Relaxed structures: RuGe2

Hydrostatic pressure was applied to RuGe2. The atoms and the lattice relaxed at each pressure.

RuGe2 (C2/m), relaxed in r2SCAN+SOC:
{"group": "C2/m", "cell": {"a": 9.001, "b": 3.091, "c": 7.682, "beta": 119.07}, "sites": [["Ge", "4i", 0.1026, 0.5, 0.8936], ["Ge", "4i", 0.1461, 0, 0.5359], ["Ru", "4i", 0.1529, 0, 0.2001]]}

RuGe2 (C2/m), relaxed in HSE03:
{"group": "C2/m", "cell": {"a": 9.0, "b": 3.058, "c": 7.659, "beta": 119.09}, "sites": [["Ge", "4i", 0.101, 0.5, 0.8904], ["Ge", "4i", 0.1455, 0, 0.5356], ["Ru", "4i", 0.1532, 0, 0.2001]]}

RuGe2 (C2/m), at 5 GPa, relaxed in r2SCAN:
{"group": "C2/m", "cell": {"a": 8.93, "b": 3.053, "c": 7.607, "beta": 119.02}, "sites": [["Ge", "4i", 0.1028, 0.5, 0.8921], ["Ge", "4i", 0.1452, 0, 0.535], ["Ru", "4i", 0.1529, 0, 0.1999]]}

RuGe2 (C2/m), at 5 GPa, relaxed in PBEsol:
{"group": "C2/m", "cell": {"a": 8.924, "b": 3.029, "c": 7.547, "beta": 118.93}, "sites": [["Ge", "4i", 0.1024, 0.5, 0.8884], ["Ge", "4i", 0.1449, 0, 0.5352], ["Ru", "4i", 0.152, 0, 0.1988]]}

RuGe2 (C2/m), at 5 GPa, relaxed in r2SCAN+SOC:
{"group": "C2/m", "cell": {"a": 8.931, "b": 3.052, "c": 7.609, "beta": 119.06}, "sites": [["Ge", "4i", 0.1028, 0.5, 0.8921], ["Ge", "4i", 0.1452, 0, 0.5348], ["Ru", "4i", 0.1529, 0, 0.1999]]}

RuGe2 (C2/m), at 10 GPa, relaxed in r2SCAN:
{"group": "C2/m", "cell": {"a": 8.871, "b": 3.019, "c": 7.542, "beta": 119.01}, "sites": [["Ge", "4i", 0.103, 0.5, 0.8908], ["Ge", "4i", 0.1444, 0, 0.5341], ["Ru", "4i", 0.1528, 0, 0.1997]]}

RuGe2 (C2/m), at 10 GPa, relaxed in PBEsol:
{"group": "C2/m", "cell": {"a": 8.868, "b": 2.995, "c": 7.484, "beta": 118.93}, "sites": [["Ge", "4i", 0.1026, 0.5, 0.8871], ["Ge", "4i", 0.1441, 0, 0.5343], ["Ru", "4i", 0.152, 0, 0.1986]]}

RuGe2 (C2/m), at 10 GPa, relaxed in r2SCAN+SOC:
{"group": "C2/m", "cell": {"a": 8.871, "b": 3.019, "c": 7.544, "beta": 119.04}, "sites": [["Ge", "4i", 0.1029, 0.5, 0.8908], ["Ge", "4i", 0.1444, 0, 0.5339], ["Ru", "4i", 0.1528, 0, 0.1997]]}

RuGe2 (C2/m), at 15 GPa, relaxed in r2SCAN:
{"group": "C2/m", "cell": {"a": 8.819, "b": 2.989, "c": 7.485, "beta": 119.01}, "sites": [["Ge", "4i", 0.1031, 0.5, 0.8896], ["Ge", "4i", 0.1437, 0, 0.5333], ["Ru", "4i", 0.1527, 0, 0.1995]]}

RuGe2 (C2/m), at 15 GPa, relaxed in PBEsol:
{"group": "C2/m", "cell": {"a": 8.819, "b": 2.966, "c": 7.428, "beta": 118.93}, "sites": [["Ge", "4i", 0.1027, 0.5, 0.886], ["Ge", "4i", 0.1434, 0, 0.5335], ["Ru", "4i", 0.1519, 0, 0.1983]]}

RuGe2 (C2/m), at 15 GPa, relaxed in r2SCAN+SOC:
{"group": "C2/m", "cell": {"a": 8.82, "b": 2.989, "c": 7.486, "beta": 119.04}, "sites": [["Ge", "4i", 0.103, 0.5, 0.8896], ["Ge", "4i", 0.1437, 0, 0.5331], ["Ru", "4i", 0.1527, 0, 0.1995]]}

RuGe2 (C2/m), at 20 GPa, relaxed in r2SCAN:
{"group": "C2/m", "cell": {"a": 8.773, "b": 2.961, "c": 7.433, "beta": 119.01}, "sites": [["Ge", "4i", 0.1032, 0.5, 0.8886], ["Ge", "4i", 0.1431, 0, 0.5326], ["Ru", "4i", 0.1526, 0, 0.1993]]}

RuGe2 (C2/m), at 20 GPa, relaxed in PBEsol:
{"group": "C2/m", "cell": {"a": 8.775, "b": 2.939, "c": 7.377, "beta": 118.93}, "sites": [["Ge", "4i", 0.1028, 0.5, 0.8849], ["Ge", "4i", 0.1428, 0, 0.5327], ["Ru", "4i", 0.1518, 0, 0.1981]]}

RuGe2 (C2/m), at 20 GPa, relaxed in r2SCAN+SOC:
{"group": "C2/m", "cell": {"a": 8.774, "b": 2.961, "c": 7.434, "beta": 119.03}, "sites": [["Ge", "4i", 0.1032, 0.5, 0.8886], ["Ge", "4i", 0.1431, 0, 0.5324], ["Ru", "4i", 0.1526, 0, 0.1993]]}

RuGe2 (C2/m), at 20 GPa, relaxed in HSE03:
{"group": "C2/m", "cell": {"a": 8.784, "b": 2.938, "c": 7.419, "beta": 119.1}, "sites": [["Ge", "4i", 0.1019, 0.5, 0.8861], ["Ge", "4i", 0.1426, 0, 0.5321], ["Ru", "4i", 0.153, 0, 0.1992]]}

RuGe2 (C2/m), at 20 GPa, relaxed in HSE06:
{"group": "C2/m", "cell": {"a": 8.777, "b": 2.935, "c": 7.418, "beta": 119.12}, "sites": [["Ge", "4i", 0.1017, 0.5, 0.8862], ["Ge", "4i", 0.1425, 0, 0.5319], ["Ru", "4i", 0.1531, 0, 0.1993]]}
